Relaxed surfaces of CTh2F2 (P-3m1)

Miller indices refer to the conventional cell with roughly a = 3.9 Å, c = 6.7 Å. A slab's termination, or an adsorbate's site, needn't be the most stable one. Unless it was free, the lattice is the bulk crystal's, which may come from another functional.

A (0001) slab (2 C, 4 F and 4 Th atoms), relaxed in r2SCAN:
10
Lattice="3.7858 0 0 -1.8929 3.2786 0 0 0 28.0022" pbc="T T F"
F 0 2.186 7.832
Th 1.893 1.093 9.16
C 0 0 10.539
Th 0 2.186 11.959
F 1.893 1.093 13.297
F 0 2.186 14.705
Th 1.893 1.093 16.044
C 0 0 17.463
Th 0 2.186 18.842
F 1.893 1.093 20.171
